Relaxed crystal structures

Sr3GeN3 (R-3), relaxed in r2SCAN+rVV10:
{"group": "R-3", "cell": {"a": 9.641, "c": 9.751}, "sites": [["Sr", "18f", 0.0511, 0.2803, 0.1708], ["Ge", "6c", 0, 0, 0.3697], ["N", "18f", 0.0411, 0.2056, 0.6926]]}
